Relaxed structures from a DFT study of the gas-phase protolysis Ir(EtCp)(chd) + HCl → Ir(chd)Cl + EtCpH; EtCpH: 1-ethylcyclopentadiene, chd: 1,3-cyclohexadiene

They can include metastable forms and fragments. Learned potentials proposed many of the starting structures.

The reactants' complex (13 C, 1 Cl, 18 H and 1 Ir atoms, singlet), relaxed in ωB97X-D3(BJ):
33
pbc="F F F"
Ir 0.363 0.613 -0.157
C -1.198 -2.14 2.05
H -1.27 -3.21 2.298
H -1.928 -1.606 2.678
H -1.494 -2.007 0.999
C 0.22 -1.625 2.285
H 0.945 -2.239 1.727
H 0.482 -1.736 3.352
C 0.426 -0.183 1.903
C 1.697 0.438 1.663
H 2.662 -0.069 1.692
C 1.482 1.827 1.401
H 2.251 2.568 1.19
C 0.076 2.07 1.464
H -0.412 3.032 1.313
C -0.584 0.836 1.801
H -1.65 0.706 1.973
C 0.952 -0.327 -1.958
H 1.957 -0.725 -2.116
C 0.625 1.047 -2.211
H 1.368 1.763 -2.573
C -0.719 1.389 -1.806
H -0.942 2.462 -1.79
C -1.889 0.503 -2.211
H -2.142 0.677 -3.272
H -2.774 0.8 -1.626
C -1.536 -0.97 -1.952
H -2.254 -1.426 -1.252
H -1.585 -1.566 -2.88
C -0.138 -1.062 -1.356
H 0.13 -2.049 -0.96
Cl 4.061 1.197 -1.007
H 2.818 1.013 -0.663
